Relaxed structures: Fm-3m Al(100) on Pbcn FeAl3Si2(001)

9 cells of Al(100) on 2 of FeAl3Si2(001), with [01-1] along [110]; the film is strained by +0.8% and +0.8% in the plane and −0.8% along its normal. The learned potential PET-MAD placed the film on the substrate, for up to three pairs of terminations. DFT then relaxed up to 6 Å on each side of the interface, with the rest of the substrate held and the rest of the film rigid, and the same atoms of each slab alone.

The interface (Al90Fe12Si24), relaxed in r2SCAN+rVV10:
126
Lattice="6.0116 6.0138 0 -6.0116 6.0138 0 0 0 38.4" pbc="T T F"
Al 2.734 3.013 6.513
Al 2.734 9.027 6.513
Al -0.86 2.199 7.734
Al -0.86 8.213 7.734
Al -2.071 5.255 7.754
Al 3.941 5.255 7.754
Si -3.983 7.021 8.004
Si 2.029 7.021 8.004
Si 0.917 4.112 8.055
Si 0.917 10.126 8.055
Fe 0.021 0.113 8.854
Fe -3.004 3.127 8.925
Fe 3.007 3.127 8.925
Fe 0.021 6.127 8.854
Si -1.008 4.065 9.734
Si -2.005 7.1 9.714
Si 4.006 7.1 9.714
Si -1.008 10.079 9.734
Al 0.827 2.229 9.901
Al -3.785 5.239 9.939
Al 2.227 5.239 9.939
Al 0.827 8.243 9.901
Al 2.987 2.997 11.213
Al 0.003 6.006 11.182
Al 2.987 9.011 11.213
Al 0.003 12.02 11.182
Al -0.843 3.808 12.476
Al -2.163 6.815 12.476
Al 3.848 6.815 12.476
Al -0.843 9.822 12.476
Si 0.983 1.973 12.644
Si -3.989 4.98 12.644
Si 2.023 4.98 12.644
Si 0.983 7.987 12.644
Fe 0 5.945 13.54
Fe -3.006 8.952 13.54
Fe 3.006 8.952 13.54
Fe 0 11.959 13.54
Si -0.983 1.973 14.436
Si -2.023 4.98 14.436
Si 3.989 4.98 14.436
Si -0.983 7.987 14.436
Al 0.843 3.808 14.604
Al -3.848 6.815 14.604
Al 2.163 6.815 14.604
Al 0.843 9.822 14.604
Al 3.006 3.018 15.879
Al 0.002 5.991 15.867
Al 5.999 6.014 15.885
Al 3.017 9.006 15.886
Al -2.166 5.211 17.146
Al -0.789 8.212 17.097
Al -0.804 2.249 17.175
Al 3.786 5.244 17.167
Si 1.033 4.089 17.349
Si -3.982 7.073 17.318
Si 1.995 7.075 17.303
Si 1.026 10.066 17.338
Fe -0.01 0.085 18.217
Fe -2.982 3.116 18.241
Fe 3.052 3.098 18.212
Fe -0.011 6.105 18.165
Si -0.883 9.997 18.95
Si -1.982 7.033 19.038
Si 3.902 7.067 19.033
Si -0.89 4.124 19.111
Al 0.882 2.233 19.295
Al -3.873 5.3 19.292
Al 2.04 5.285 19.439
Al 0.865 8.068 19.362
Al -3.012 3.172 20.639
Al 5.821 5.911 20.575
Al -2.823 8.983 20.56
Al -0.394 4.405 21.729
Al -2.106 6.615 21.688
Al 1.563 6.819 21.839
Al -0.298 8.979 21.757
Al -1.509 1.642 21.918
Al 1.235 1.945 21.991
Al 3.668 5.016 22.07
Al -4.322 4.943 22.163
Al -2.435 8.727 23.707
Al 1.569 4.69 23.808
Al -0.368 6.774 23.799
Al -2.289 4.708 23.881
Al 1.665 8.765 23.854
Al -0.383 2.693 24.03
Al -0.381 10.755 23.955
Al 3.568 6.729 24.114
Al -4.369 6.679 24.156
Al -2.335 6.731 25.848
Al -0.388 8.723 25.795
Al -0.393 0.701 25.92
Al 1.643 2.749 25.87
Al -2.396 2.753 25.881
Al -4.384 4.677 25.912
Al -0.368 4.739 25.853
Al 3.616 4.68 25.859
Al 1.575 6.722 25.863
Al -0.38 2.712 27.854
Al -2.384 4.717 27.854
Al 1.624 4.717 27.854
Al -4.388 6.721 27.854
Al -0.38 6.721 27.854
Al 3.627 6.721 27.854
Al -2.384 8.726 27.854
Al 1.624 8.726 27.854
Al -0.38 10.73 27.854
Al -0.38 0.706 29.855
Al -2.384 2.711 29.855
Al 1.624 2.711 29.855
Al -4.388 4.715 29.855
Al -0.38 4.715 29.855
Al 3.628 4.715 29.855
Al -2.384 6.72 29.855
Al 1.624 6.72 29.855
Al -0.38 8.725 29.855
Al -0.379 2.71 31.872
Al -2.383 4.714 31.872
Al 1.625 4.714 31.872
Al -4.387 6.719 31.872
Al -0.379 6.719 31.872
Al 3.629 6.719 31.872
Al -2.383 8.723 31.872
Al 1.625 8.723 31.872
Al -0.379 10.728 31.872

The strained slab of Fm-3m Al(100) alone (Al54), relaxed in r2SCAN+rVV10:
54
Lattice="6.0116 6.0138 0 -6.0116 6.0138 0 0 0 24" pbc="T T F"
Al -0.378 0.718 7.114
Al -2.382 2.722 7.114
Al 1.626 2.722 7.114
Al -4.386 4.727 7.114
Al -0.378 4.727 7.114
Al 3.63 4.727 7.114
Al -2.382 6.731 7.114
Al 1.626 6.731 7.114
Al -0.378 8.736 7.114
Al -0.378 2.722 9.055
Al -2.382 4.727 9.055
Al 1.626 4.727 9.055
Al -4.386 6.731 9.055
Al -0.378 6.731 9.055
Al 3.63 6.731 9.055
Al -2.382 8.736 9.055
Al 1.626 8.736 9.055
Al -0.378 10.74 9.055
Al -0.378 0.718 10.964
Al -2.382 2.722 10.964
Al 1.626 2.722 10.964
Al -4.386 4.727 10.964
Al -0.378 4.727 10.964
Al 3.63 4.727 10.964
Al -2.382 6.731 10.964
Al 1.626 6.731 10.964
Al -0.378 8.736 10.964
Al -0.378 2.722 13.004
Al -2.382 4.727 13.004
Al 1.625 4.727 13.004
Al -4.386 6.732 13.004
Al -0.378 6.732 13.004
Al 3.629 6.731 13.004
Al -2.382 8.736 13.004
Al 1.625 8.736 13.004
Al -0.378 10.741 13.004
Al -0.378 0.717 15.005
Al -2.382 2.721 15.005
Al 1.626 2.721 15.005
Al -4.386 4.726 15.005
Al -0.378 4.726 15.005
Al 3.63 4.726 15.005
Al -2.382 6.73 15.005
Al 1.626 6.73 15.005
Al -0.378 8.735 15.005
Al -0.377 2.72 17.022
Al -2.381 4.725 17.022
Al 1.627 4.725 17.022
Al -4.385 6.729 17.022
Al -0.377 6.729 17.022
Al 3.63 6.729 17.022
Al -2.381 8.734 17.022
Al 1.627 8.734 17.022
Al -0.377 10.738 17.022

The interface (Al90Fe12Si24), relaxed in r2SCAN+rVV10:
126
Lattice="6.0116 6.0138 0 -6.0116 6.0138 0 0 0 38.4" pbc="T T F"
Al -0.895 2.239 6.911
Al -2.114 5.245 6.916
Al 3.898 5.245 6.916
Al -0.895 8.252 6.911
Si 0.932 4.057 7.188
Si -3.937 7.062 7.18
Si 2.075 7.062 7.18
Si 0.932 10.071 7.188
Fe 0.033 0.107 7.958
Fe -3.033 3.115 7.958
Fe 2.979 3.115 7.958
Fe 0.033 6.121 7.958
Si -1.007 4.059 8.844
Si -1.998 7.072 8.846
Si 4.014 7.072 8.846
Si -1.007 10.073 8.844
Al 0.799 2.217 9.036
Al -3.803 5.23 9.038
Al 2.209 5.23 9.038
Al 0.799 8.231 9.036
Al 0 5.995 10.28
Al -3.009 9.007 10.28
Al 3.003 9.007 10.28
Al 0 12.009 10.28
Al -0.843 3.808 11.557
Al -2.163 6.815 11.557
Al 3.848 6.815 11.557
Al -0.843 9.822 11.557
Si 0.983 1.973 11.725
Si -3.989 4.98 11.725
Si 2.023 4.98 11.725
Si 0.983 7.987 11.725
Fe 0 5.945 12.621
Fe -3.006 8.952 12.621
Fe 3.006 8.952 12.621
Fe 0 11.959 12.621
Si -0.983 1.973 13.517
Si -2.023 4.98 13.517
Si 3.989 4.98 13.517
Si -0.983 7.987 13.517
Al 0.843 3.808 13.685
Al -3.848 6.815 13.685
Al 2.163 6.815 13.685
Al 0.843 9.822 13.685
Al -2.987 2.994 14.957
Al -0.033 6 14.957
Al -2.99 8.977 14.963
Al -0.007 11.99 14.961
Al -0.759 2.218 16.171
Al -2.247 5.249 16.214
Al 3.799 5.197 16.191
Al -0.781 8.255 16.232
Si 1.045 4.11 16.401
Si -4.05 7.105 16.431
Si 1.939 7.125 16.391
Si 1.067 10.127 16.431
Fe -0.022 0.124 17.317
Fe -2.98 3.116 17.314
Fe 3.026 3.129 17.322
Fe -0.027 6.137 17.311
Si -0.9 3.991 17.992
Si 3.868 7.004 17.961
Si -2.153 7.046 18.072
Si -0.814 10.068 18.081
Al 0.905 2.279 18.494
Al 2.086 5.29 18.457
Al 0.905 8.254 18.517
Al -3.881 5.237 18.59
Al -0.312 5.854 19.616
Al -2.667 9.263 19.639
Al -2.646 2.798 19.675
Al 5.647 6.183 19.673
Al -0.424 2.421 21.388
Al 1.488 4.444 21.427
Al 3.48 6.405 21.4
Al -4.482 6.34 21.521
Al 1.425 8.353 21.487
Al -0.586 10.291 21.507
Al -2.464 4.506 21.593
Al -2.539 8.312 21.911
Al -0.543 6.445 21.977
Al 5.477 6.394 23.42
Al 3.499 8.393 23.425
Al 1.416 2.383 23.514
Al -0.508 4.324 23.526
Al 3.475 4.441 23.493
Al 1.555 6.391 23.507
Al 1.469 10.384 23.466
Al -2.6 6.333 23.643
Al -0.488 8.464 23.619
Al -0.551 2.359 25.437
Al 1.479 4.386 25.446
Al -0.508 6.382 25.446
Al 3.494 6.404 25.427
Al -0.534 10.44 25.447
Al -2.537 4.35 25.458
Al -4.583 6.391 25.456
Al -2.55 8.41 25.454
Al 1.51 8.394 25.451
Al 1.472 2.382 27.454
Al -0.532 4.387 27.454
Al 3.476 4.387 27.454
Al -2.536 6.391 27.454
Al 1.472 6.391 27.454
Al 5.48 6.391 27.454
Al -0.532 8.396 27.454
Al 3.476 8.396 27.454
Al 1.472 10.401 27.454
Al -0.532 2.381 29.455
Al -2.535 4.386 29.455
Al 1.472 4.386 29.455
Al -4.539 6.39 29.455
Al -0.532 6.39 29.455
Al 3.476 6.39 29.455
Al -2.535 8.395 29.455
Al 1.472 8.395 29.455
Al -0.532 10.399 29.455
Al 1.473 2.38 31.473
Al -0.531 4.385 31.473
Al 3.477 4.385 31.473
Al -2.534 6.389 31.473
Al 1.473 6.389 31.473
Al 5.481 6.389 31.473
Al -0.531 8.394 31.473
Al 3.477 8.394 31.473
Al 1.473 10.398 31.473

The interface (Al90Fe12Si24), relaxed in r2SCAN+rVV10:
126
Lattice="6.0116 6.0138 0 -6.0116 6.0138 0 0 0 38.4" pbc="T T F"
Al 2.578 3.066 6.76
Al -5.552 6.054 6.754
Al 0.459 6.054 6.754
Al 2.578 9.08 6.76
Al -0.92 2.245 8.024
Al -2.084 5.256 8.029
Al 3.928 5.256 8.029
Al -0.92 8.259 8.024
Si 0.903 4.074 8.417
Si -3.901 7.087 8.415
Si 2.11 7.087 8.415
Si 0.903 10.088 8.417
Fe 0.028 0.127 9.2
Fe -3.026 3.136 9.207
Fe 2.985 3.136 9.207
Fe 0.028 6.141 9.2
Si -1.04 4.097 10.064
Si -1.962 7.111 10.065
Si 4.05 7.111 10.065
Si -1.04 10.111 10.064
Al 0.774 2.235 10.27
Al -3.777 5.25 10.27
Al 2.235 5.25 10.27
Al 0.774 8.248 10.27
Al 2.981 2.996 11.534
Al -5.992 5.997 11.531
Al 0.02 5.997 11.531
Al 2.981 9.01 11.534
Al -0.843 3.808 12.809
Al -2.163 6.815 12.809
Al 3.848 6.815 12.809
Al -0.843 9.822 12.809
Si 0.983 1.973 12.977
Si -3.989 4.98 12.977
Si 2.023 4.98 12.977
Si 0.983 7.987 12.977
Fe 0 5.945 13.873
Fe -3.006 8.952 13.873
Fe 3.006 8.952 13.873
Fe 0 11.959 13.873
Si -0.983 1.973 14.769
Si -2.023 4.98 14.769
Si 3.989 4.98 14.769
Si -0.983 7.987 14.769
Al 0.837 3.8 14.939
Al -3.834 6.811 14.945
Al 2.174 6.808 14.935
Al 0.822 9.812 14.941
Al 0.009 0.028 16.24
Al -2.993 3.029 16.212
Al -0.006 6.022 16.218
Al 2.986 3.025 16.253
Al -0.818 2.281 17.492
Al 3.852 5.242 17.499
Al -2.21 5.285 17.479
Al -0.847 8.227 17.506
Si 2.032 7.068 17.647
Si 0.942 4.056 17.71
Si 0.967 10.052 17.69
Si -3.968 7.071 17.76
Fe -2.998 3.131 18.502
Fe -0.022 6.128 18.511
Fe -0.034 0.116 18.579
Fe 3.029 3.123 18.613
Si 4.001 7.164 19.365
Si -0.94 10.074 19.392
Si -1.122 4.249 19.487
Al 2.101 5.271 19.526
Al 0.869 2.258 19.629
Al -3.98 5.217 19.628
Si -1.944 7.151 19.554
Al 0.959 8.174 19.597
Al 5.562 5.76 21.236
Al 3.324 3.499 21.268
Al -2.395 5.543 21.72
Al 3.395 7.574 21.744
Al -0.477 3.498 21.794
Al -0.584 7.633 21.775
Al 1.487 9.65 21.779
Al 1.393 5.61 21.928
Al -4.472 7.51 21.988
Al -0.555 1.5 23.647
Al 3.533 5.519 23.557
Al -0.569 9.637 23.563
Al -2.518 3.57 23.66
Al 1.518 3.563 23.693
Al -4.531 5.535 23.7
Al -0.564 5.576 23.708
Al -2.494 7.592 23.698
Al 1.451 7.618 23.693
Al 1.478 1.553 25.608
Al -0.514 3.542 25.584
Al 3.5 3.573 25.58
Al -2.537 5.572 25.611
Al 1.504 5.574 25.573
Al 5.48 5.563 25.575
Al -0.521 7.599 25.602
Al 3.479 7.554 25.568
Al 1.46 9.582 25.599
Al -0.522 1.559 27.593
Al -2.525 3.564 27.593
Al 1.482 3.564 27.593
Al -4.529 5.569 27.593
Al -0.522 5.569 27.593
Al 3.486 5.569 27.593
Al -2.525 7.573 27.593
Al 1.482 7.573 27.593
Al -0.521 9.578 27.593
Al 1.483 1.558 29.593
Al -0.521 3.563 29.593
Al 3.486 3.563 29.593
Al -2.525 5.567 29.593
Al 1.483 5.567 29.593
Al 5.49 5.567 29.593
Al -0.521 7.572 29.593
Al 3.486 7.572 29.593
Al 1.483 9.577 29.593
Al -0.52 1.557 31.611
Al -2.524 3.562 31.611
Al 1.484 3.562 31.611
Al -4.528 5.566 31.611
Al -0.52 5.566 31.611
Al 3.488 5.566 31.611
Al -2.524 7.571 31.611
Al 1.484 7.571 31.611
Al -0.52 9.575 31.611
